Relaxed surfaces of CaHf3B8 (P6/mmm)

Miller indices refer to the conventional cell with roughly a = 3.2 Å, c = 29.0 Å. A slab's termination, or an adsorbate's site, needn't be the most stable one. Unless it was free, the lattice is the bulk crystal's, which may come from another functional.

A (0001) slab (32 B, 4 Ca and 12 Hf atoms), relaxed in r2SCAN with the first 34 atoms held:
48
Lattice="3.1556 0 0 0 5.4656 0 0 0 43.9879" pbc="T T F"
B 1.578 0.911 13.015
B 0 1.822 13.015
B 0 3.644 13.015
B 1.578 4.555 13.015
Hf 0 0 14.742
Hf 1.578 2.733 14.742
B 1.578 0.911 16.459
B 0 1.822 16.459
B 0 3.644 16.459
B 1.578 4.555 16.459
Ca 0 0 18.52
Ca 1.578 2.733 18.52
B 1.578 0.911 20.585
B 0 1.822 20.585
B 0 3.644 20.585
B 1.578 4.555 20.585
Hf 0 0 22.301
Hf 1.578 2.733 22.301
B 1.578 0.911 24.028
B 0 1.822 24.028
B 0 3.644 24.028
B 1.578 4.555 24.028
Hf 0 0 25.757
Hf 1.578 2.733 25.757
B 1.578 0.911 27.499
B 0 1.822 27.499
B 0 3.644 27.499
B 1.578 4.555 27.499
Hf 0 0 29.241
Hf 1.578 2.733 29.241
B 1.578 0.911 30.97
B 0 1.822 30.97
B 0 3.644 30.97
B 1.578 4.555 30.97
Ca 0 0 7.653
B 1.578 0.924 9.586
B 0 1.832 9.585
B 0 3.634 9.585
B 1.578 4.542 9.586
Hf 0 0 11.274
Hf 1.578 2.733 11.274
Hf 0 0 32.71
Hf 1.578 2.733 32.711
B 1.578 0.901 34.4
B 0 1.809 34.397
B 0 3.657 34.397
B 1.578 4.565 34.4
Ca 1.578 2.733 36.336

A (0001) slab (16 B, 2 Ca and 6 Hf atoms), relaxed in r2SCAN with the first 15 atoms held:
24
Lattice="3.1556 0 0 -1.5778 2.7328 0 0 0 41.9268" pbc="T T F"
Hf 0 0 12.681
B 1.578 0.911 14.398
B 0 1.822 14.398
Ca 0 0 16.459
B 1.578 0.911 18.523
B 0 1.822 18.523
Hf 0 0 20.24
B 1.578 0.911 21.967
B 0 1.822 21.967
Hf 0 0 23.696
B 1.578 0.911 25.438
B 0 1.822 25.438
Hf 0 0 27.18
B 1.578 0.911 28.908
B 0 1.822 28.908
B 1.578 0.911 7.564
B 0 1.822 7.564
Hf 0 0 9.163
B 1.578 0.911 10.945
B 0 1.822 10.945
Hf 0 0 30.639
B 1.578 0.911 32.36
B 0 1.822 32.36
Ca 0 0 34.356
